Relaxed crystal structures

NaTaWO6 (Ima2), relaxed in r2SCAN:
{"group": "Ima2", "cell": {"a": 7.284, "b": 10.146, "c": 7.537}, "sites": [["Na", "4b", 0.25, 0.248, 0.95], ["Ta", "4a", 0, 0, 0.2008], ["W", "4b", 0.25, 0.7649, 0.4913], ["O", "4b", 0.25, 0.0743, 0.2051], ["O", "4b", 0.25, 0.6818, 0.2129], ["O", "8c", 0.0661, 0.632, 0.5244], ["O", "8c", 0.0664, 0.6268, -0.1061]]}

KTaWO6 (P41), relaxed in r2SCAN:
{"group": "P4_1", "cell": {"a": 7.303, "c": 10.509}, "sites": [["K", "4a", 0.2708, 0.7989, 0.085], ["Ta", "4a", 0.486, 0.2553, 0.0098], ["W", "4a", 0.9974, 0.2533, 0.0034], ["O", "4a", 0.7475, 0.2462, 0.9631], ["O", "4a", 0.7627, 0.236, 0.3292], ["O", "4a", 0.9307, 0.0561, 0.1406], ["O", "4a", 0.5497, 0.4301, 0.1506], ["O", "4a", 0.9379, 0.4248, 0.1428], ["O", "4a", 0.5596, 0.0548, 0.1468]]}

NaTaWO6 (R3), relaxed in r2SCAN:
{"group": "R3", "cell": {"a": 5.244, "c": 16.214}, "sites": [["Na", "3a", 0, 0, 0.358], ["Ta", "3a", 0, 0, 0.1556], ["W", "3a", 0, 0, 0.8536], ["O", "9b", 0.331, 0.0701, 0.2411], ["O", "9b", 0.684, 0.9593, 0.7721]]}

NaTaWO6 (P3), no spin, relaxed in r2SCAN:
{"group": "P3", "cell": {"a": 5.226, "c": 5.041}, "sites": [["Na", "1b", "1/3", "2/3", 0], ["Ta", "1a", 0, 0, 0.4458], ["W", "1c", "2/3", "1/3", 0.5371], ["O", "3d", 0.3359, 0.0487, 0.7081], ["O", "3d", 0.349, 0.296, 0.2819]]}

LiTaWO6 (R3), relaxed in r2SCAN:
{"group": "R3", "cell": {"a": 5.191, "c": 14.601}, "sites": [["Li", "3a", 0, 0, 0.37], ["Ta", "3a", 0, 0, 0.1589], ["W", "3a", 0, 0, 0.863], ["O", "9b", 0.3277, 0.067, 0.2556], ["O", "9b", 0.6849, 0.9789, 0.7732]]}

KTaWO6 (R3), no spin, relaxed in r2SCAN:
{"group": "R3", "cell": {"a": 5.282, "c": 18.78}, "sites": [["K", "3a", 0, 0, 0.353], ["Ta", "3a", 0, 0, 0.1583], ["W", "3a", 0, 0, 0.8488], ["O", "9b", 0.3343, 0.0728, 0.2302], ["O", "9b", 0.6825, 0.9415, 0.7785]]}

KTaMoO6 (R3), relaxed in r2SCAN:
{"group": "R3", "cell": {"a": 5.277, "c": 18.754}, "sites": [["K", "3a", 0, 0, 0.353], ["Ta", "3a", 0, 0, 0.1556], ["Mo", "3a", 0, 0, 0.8499], ["O", "9b", 0.3345, 0.0727, 0.2292], ["O", "9b", 0.6829, 0.9416, 0.7773]]}

KTaMoO6 (Ima2), no spin, relaxed in r2SCAN:
{"group": "Ima2", "cell": {"a": 7.293, "b": 9.518, "c": 8.343}, "sites": [["K", "4b", 0.25, 0.1577, 0], ["Ta", "4a", 0, 0, 0.352], ["Mo", "4b", 0.25, 0.7741, 0.6451], ["O", "4b", 0.25, 0.076, 0.3394], ["O", "4b", 0.25, 0.6318, 0.3196], ["O", "8c", 0.0722, 0.6354, 0.6776], ["O", "8c", 0.0721, 0.6356, 0.0137]]}

KTaWO6 (R3), relaxed in r2SCAN:
{"group": "R3", "cell": {"a": 13.614, "c": 8.239}, "sites": [["K", "9b", 0.2235, 0.1169, 0.1033], ["Ta", "9b", 0.0474, 0.2692, 0.4315], ["W", "9b", 0.2773, 0.393, 0.2602], ["O", "9b", 0.1283, 0.2514, 0.2456], ["O", "9b", 0.217, 0.4288, 0.4275], ["O", "9b", 0.1434, 0.2253, 0.5722], ["O", "9b", -0.0022, 0.3497, 0.2901], ["O", "9b", 0.3294, 0.313, 0.3776], ["O", "9b", 0.2043, 0.4532, 0.1007]]}

KNbWO6 (P3), no spin, relaxed in r2SCAN:
{"group": "P3", "cell": {"a": 5.278, "c": 5.829}, "sites": [["K", "1b", "1/3", "2/3", 0], ["Nb", "1a", 0, 0, 0.4519], ["W", "1c", "2/3", "1/3", 0.5381], ["O", "3d", 0.3369, 0.063, 0.6875], ["O", "3d", 0.3489, 0.2803, 0.3107]]}

NaNbWO6 (R3), relaxed in r2SCAN:
{"group": "R3", "cell": {"a": 5.247, "c": 16.145}, "sites": [["Na", "3a", 0, 0, 0.358], ["Nb", "3a", 0, 0, 0.1542], ["W", "3a", 0, 0, 0.8565], ["O", "9b", 0.3315, 0.0687, 0.2426], ["O", "9b", 0.6845, 0.9602, 0.773]]}

KNbWO6 (P3), relaxed in r2SCAN:
{"group": "P3", "cell": {"a": 5.276, "c": 17.566}, "sites": [["K", "1a", 0, 0, 0], ["K", "1a", 0, 0, 0.3334], ["K", "1a", 0, 0, 0.6664], ["Nb", "1c", "2/3", "1/3", 0.1513], ["W", "1b", "1/3", "2/3", 0.1793], ["O", "3d", 0.0041, 0.3961, 0.2291], ["O", "3d", 0.0151, 0.6136, 0.1041], ["Nb", "1b", "1/3", "2/3", 0.4841], ["W", "1c", "2/3", "1/3", 0.5124], ["O", "3d", 0.3962, 0.0037, 0.5621], ["O", "3d", 0.6138, 0.0153, 0.4371], ["Nb", "1b", "1/3", "2/3", 0.8173], ["W", "1c", "2/3", "1/3", 0.8455], ["O", "3d", 0.996, 0.604, 0.8953], ["O", "3d", 0.9847, 0.3864, 0.7702]]}

RbNbWO6 (P3), relaxed in r2SCAN:
{"group": "P3", "cell": {"a": 5.293, "c": 18.625}, "sites": [["Rb", "1a", 0, 0, 0], ["Rb", "1a", 0, 0, 0.3335], ["Rb", "1a", 0, 0, 0.6668], ["Nb", "1c", "2/3", "1/3", 0.1524], ["W", "1b", "1/3", "2/3", 0.1781], ["O", "3d", 0.004, 0.4021, 0.2258], ["O", "3d", 0.015, 0.6074, 0.107], ["Nb", "1b", "1/3", "2/3", 0.4859], ["W", "1c", "2/3", "1/3", 0.5117], ["O", "3d", 0.4022, 0.0038, 0.5594], ["O", "3d", 0.6076, 0.0152, 0.4405], ["Nb", "1b", "1/3", "2/3", 0.8189], ["W", "1c", "2/3", "1/3", 0.8447], ["O", "3d", 0.9961, 0.598, 0.8924], ["O", "3d", 0.9848, 0.3926, 0.7736]]}

KNbWO6 (P41), relaxed in r2SCAN:
{"group": "P4_1", "cell": {"a": 7.298, "c": 10.641}, "sites": [["K", "4a", 0.2742, 0.7967, 0.085], ["Nb", "4a", 0.4866, 0.2558, 0.0095], ["W", "4a", 1.0023, 0.2531, 0.007], ["O", "4a", 0.7487, 0.2461, 0.9737], ["O", "4a", 0.7611, 0.236, 0.3346], ["O", "4a", 0.9323, 0.0551, 0.1482], ["O", "4a", 0.549, 0.4315, 0.1569], ["O", "4a", 0.9375, 0.4249, 0.1499], ["O", "4a", 0.5586, 0.0531, 0.1544]]}

KNbWO6 (P2), relaxed in r2SCAN:
{"group": "P2", "cell": {"a": 12.38, "b": 3.977, "c": 12.365, "beta": 89.95}, "sites": [["K", "1a", 0, 0.02, 0], ["K", "2e", 0.1709, 0.0276, 0.6728], ["K", "2e", 0.3259, 0.0348, 0.1717], ["Nb", "1b", 0, 0.5458, 0.5], ["W", "1c", 0.5, 0.5605, 0], ["Nb", "2e", 0.074, 0.5381, 0.2113], ["Nb", "2e", 0.7896, 0.5354, 0.0748], ["W", "2e", 0.5732, 0.5581, 0.2947], ["W", "2e", 0.7075, 0.5599, 0.5751], ["O", "1b", 0, 0.0003, 0.5], ["O", "1c", 0.5, 0.0036, 0], ["O", "2e", 0.0863, -0.0017, 0.2074], ["O", "2e", 0.7887, -0.0036, 0.0859], ["O", "2e", 0.5683, 0.0017, 0.2927], ["O", "2e", 0.7033, 0.0033, 0.5706], ["O", "2e", 0.3512, 0.4862, -0.0002], ["O", "2e", 0.9988, 0.4852, 0.3447], ["O", "2e", 0.837, 0.5021, 0.4977], ["O", "2e", 0.5019, 0.5066, 0.8456], ["O", "2e", 0.1481, 0.4966, 0.067], ["O", "2e", 0.9326, 0.4992, 0.1426], ["O", "2e", 0.6359, 0.5039, 0.4291], ["O", "2e", 0.5717, 0.4967, 0.6432], ["O", "2e", 0.2975, 0.5024, 0.7794], ["O", "2e", 0.2209, 0.5086, 0.2951]]}
